Relaxed structures: Cu7Sn

One point defect at a time was put into Cu7Sn: Cu vacancy (next to 10 Cu and 2 Sn); Cu-on-Sn antisite. The perfect cell has 32 atoms. Its lattice was held, and the atoms relaxed.

A neutral Cu vacancy (next to 10 Cu and 2 Sn) in Cu7Sn (Fm-3m), 32-atom cell, relaxed in r2SCAN:
{"group": "Cmmm", "cell": {"a": 10.494, "b": 10.494, "c": 7.42}, "sites": [["Cu", "2b", 0, 0.5, 0], ["Cu", "2c", 0, 0.5, 0.5], ["Cu", "2d", 0, 0, 0.5], ["Cu", "4e", 0.25, 0.25, 0], ["Cu", "4f", 0.25, 0.25, 0.5], ["Cu", "4h", 0.2485, 0.5, 0.5], ["Cu", "4i", 0, 0.2491, 0], ["Cu", "16r", 0.1248, 0.1262, 0.2544], ["Cu", "16r", 0.1256, 0.3762, 0.2453], ["Sn", "4g", 0.2336, 0, 0], ["Sn", "4j", 0, 0.2526, 0.5]]}

A neutral Cu vacancy (next to 10 Cu and 2 Sn) in Cu7Sn (Fm-3m), 32-atom cell, relaxed in PBEsol:
{"group": "Cmmm", "cell": {"a": 10.447, "b": 10.447, "c": 7.387}, "sites": [["Cu", "2b", 0, 0.5, 0], ["Cu", "2c", 0, 0.5, 0.5], ["Cu", "2d", 0, 0, 0.5], ["Cu", "4e", 0.25, 0.25, 0], ["Cu", "4f", 0.25, 0.25, 0.5], ["Cu", "4h", 0.2484, 0.5, 0.5], ["Cu", "4i", 0, 0.2486, 0], ["Cu", "16r", 0.1246, 0.1263, 0.2546], ["Cu", "16r", 0.1257, 0.3763, 0.245], ["Sn", "4g", 0.2324, 0, 0], ["Sn", "4j", 0, 0.253, 0.5]]}

A neutral Cu-on-Sn antisite in Cu7Sn (Fm-3m), 32-atom cell, relaxed in r2SCAN:
{"group": "Pm-3m", "cell": {"a": 7.42}, "sites": [["Cu", "1a", 0, 0, 0], ["Cu", "1b", 0.5, 0.5, 0.5], ["Cu", "3c", 0, 0.5, 0.5], ["Cu", "12i", 0, 0.2514, 0.2514], ["Cu", "12j", 0.2575, 0.2575, 0.5], ["Sn", "3d", 0, 0, 0.5]]}

A neutral Cu-on-Sn antisite in Cu7Sn (Fm-3m), 32-atom cell, relaxed in PBEsol:
{"group": "Pm-3m", "cell": {"a": 7.387}, "sites": [["Cu", "1a", 0, 0, 0], ["Cu", "1b", 0.5, 0.5, 0.5], ["Cu", "3c", 0, 0.5, 0.5], ["Cu", "12i", 0, 0.2514, 0.2514], ["Cu", "12j", 0.2573, 0.2573, 0.5], ["Sn", "3d", 0, 0, 0.5]]}
